Relaxed surfaces of LaYO2Te (I4mm)

Miller indices refer to the conventional cell with roughly a = 4.0 Å, c = 12.8 Å. A slab's termination, or an adsorbate's site, needn't be the most stable one. Unless it was free, the lattice is the bulk crystal's, which may come from another functional.

A (001) slab (4 La, 8 O, 4 Te and 4 Y atoms), relaxed in r2SCAN with the first 6 atoms held:
20
Lattice="5.6905 0 0 0 5.6905 0 0 0 28.4904" pbc="T T F"
La 0 0 12.152
La 2.845 2.845 12.152
Te 2.845 0 14.245
Te 0 2.845 14.245
Y 0 0 16.295
Y 2.845 2.845 16.295
Te 0 0 8.036
Y 2.845 0 9.87
Y 0 2.845 9.87
O 1.447 1.447 10.915
O 4.243 1.447 10.915
O 1.447 4.243 10.915
O 4.243 4.243 10.915
O 1.4 1.4 17.341
O 4.291 1.4 17.341
O 1.4 4.291 17.341
O 4.291 4.291 17.341
La 2.845 0 18.575
La 0 2.845 18.575
Te 2.845 2.845 20.416

A (110) slab (10 La, 20 O, 10 Te and 10 Y atoms), relaxed in r2SCAN:
50
Lattice="5.6905 0 0 0 12.8504 0 0 0 29.8662" pbc="T T F"
Te 2.845 6.299 7.496
La 0 4.18 7.991
Y 0 8.165 8.288
O 1.357 9.364 9.243
O 4.334 9.364 9.243
O 1.307 3.143 9.303
O 4.384 3.143 9.303
Te 2.845 0.049 10.632
La 2.845 4.274 10.595
Te 0 6.325 10.622
Y 2.845 8.565 10.633
La 0 10.76 10.552
Y 0 2.097 10.798
O 1.407 9.583 12.049
O 4.284 9.583 12.049
O 1.422 3.156 12.147
O 4.269 3.156 12.147
La 2.845 10.863 13.443
Te 0 0.08 13.514
Te 2.845 6.517 13.45
Y 0 8.587 13.502
Y 2.845 2.131 13.552
La 0 4.42 13.557
O 1.422 9.603 14.893
O 4.269 9.603 14.893
O 1.422 3.178 14.973
O 4.269 3.178 14.973
Y 2.845 8.556 16.314
La 0 10.845 16.309
Te 2.845 0.091 16.416
Y 0 2.161 16.364
La 2.845 4.438 16.424
Te 0 6.506 16.352
O 1.422 9.581 17.72
O 4.269 9.581 17.72
O 1.407 3.158 17.817
O 4.284 3.158 17.817
Y 0 8.523 19.068
Y 2.845 2.14 19.233
Te 2.845 6.474 19.234
Te 0 12.751 19.244
La 0 4.335 19.314
La 2.845 10.699 19.271
O 1.357 2.939 20.624
O 4.334 2.939 20.624
O 1.307 9.569 20.563
O 4.384 9.569 20.563
Y 0 1.74 21.579
La 0 10.605 21.875
Te 2.845 12.724 22.37

A (001) slab (2 La, 4 O, 2 Te and 2 Y atoms), relaxed in r2SCAN with the first 4 atoms held:
10
Lattice="4.0238 0 0 0 4.0238 0 0 0 26.4404" pbc="T T F"
Te 0 0 12.195
Y 2.012 2.012 14.245
O 2.012 0 15.272
O 0 2.012 15.272
Y 0 0 7.971
O 2.012 0 8.865
O 0 2.012 8.865
La 2.012 2.012 10.215
La 0 0 16.608
Te 2.012 2.012 18.61

A (103) slab (5 La, 10 O, 5 Te and 5 Y atoms), relaxed in r2SCAN with the first 7 atoms held:
25
Lattice="4.0238 0 0 -2.0119 8.8155 0 0 0 28.8374" pbc="T T F"
O 2.012 6.938 12.219
O 0 5.56 13.685
Y 0 3.434 14.449
Te 2.012 0.563 14.512
La 2.012 6.475 14.545
O 2.012 4.183 15.152
O 0 2.805 16.618
O 2.012 2.103 7.878
La 0 3.044 8.541
Te 2.012 6.141 8.602
Y 2.012 0.004 8.724
O 0 0.826 9.316
O 0 8.343 10.85
Te 2.012 3.313 11.513
Y 0 6.176 11.474
La 0 0.432 11.664
Y 0 0.702 17.316
La 2.012 3.728 17.506
Te 0 6.62 17.469
O 2.012 1.399 18.06
O 0 0.078 19.525
Y 2.012 6.809 20.205
La 2.012 0.978 20.335
Te 0 3.806 20.371
O 0 7.511 20.937

A (105) slab (12 La, 24 O, 12 Te and 12 Y atoms), relaxed in r2SCAN with the first 22 atoms held:
60
Lattice="8.0475 0 0 -2.0119 11.9363 0 0 0 28.6357" pbc="T T F"
Te 2.012 5.163 12.152
Te 6.036 5.163 12.152
O 0 10.21 12.579
O 4.024 10.21 12.579
Y 0 7.962 12.797
Y 4.024 7.962 12.797
La 2.012 10.886 13.637
La 6.036 10.886 13.637
O 2.012 8.515 13.662
O 6.036 8.515 13.662
Te 2.012 1.772 14.318
Te 6.036 1.772 14.318
O 0 6.819 14.745
O 4.024 6.819 14.745
Y 0 4.571 14.962
Y 4.024 4.571 14.962
O 2.012 5.124 15.828
O 6.036 5.124 15.828
La 2.012 7.495 15.803
La 6.036 7.495 15.803
Te 0 10.317 16.484
Te 4.024 10.317 16.484
Te 0.004 0.669 7.544
O 1.988 5.091 8.364
O 6.066 5.093 8.358
Y 1.874 2.898 8.639
Y 6.179 2.897 8.637
O 4.027 3.27 9.207
La 4.028 5.762 9.197
La 0.002 5.911 9.268
O 0.001 3.551 9.568
Te 2.019 8.69 9.894
Te 6.014 8.548 10.083
O 2.012 1.63 10.46
O 6.038 1.629 10.457
Y -0.045 11.236 10.626
Y 4.068 11.235 10.627
La 4.027 2.305 11.441
O 2.012 11.867 11.435
O 6.036 11.876 11.521
La -0.001 2.316 11.557
O 0 3.467 16.919
O 4.023 3.476 17.022
Y 0 1.254 17.062
Y 4.022 1.251 17.08
O 2.027 1.745 17.995
O 6.019 1.741 17.993
La 1.963 4.205 18.003
La 6.084 4.204 18.004
Te 0.006 6.995 18.577
Te 4.024 6.893 18.653
O 6.036 11.843 18.923
O 4.021 0.05 19.093
Y 6.039 9.611 19.115
Y 2.004 9.714 19.131
La 1.925 0.543 19.988
La 6.119 0.536 19.984
O -0.019 10.193 20.03
O 4.04 10.184 20.019
Te -0.005 3.091 20.794
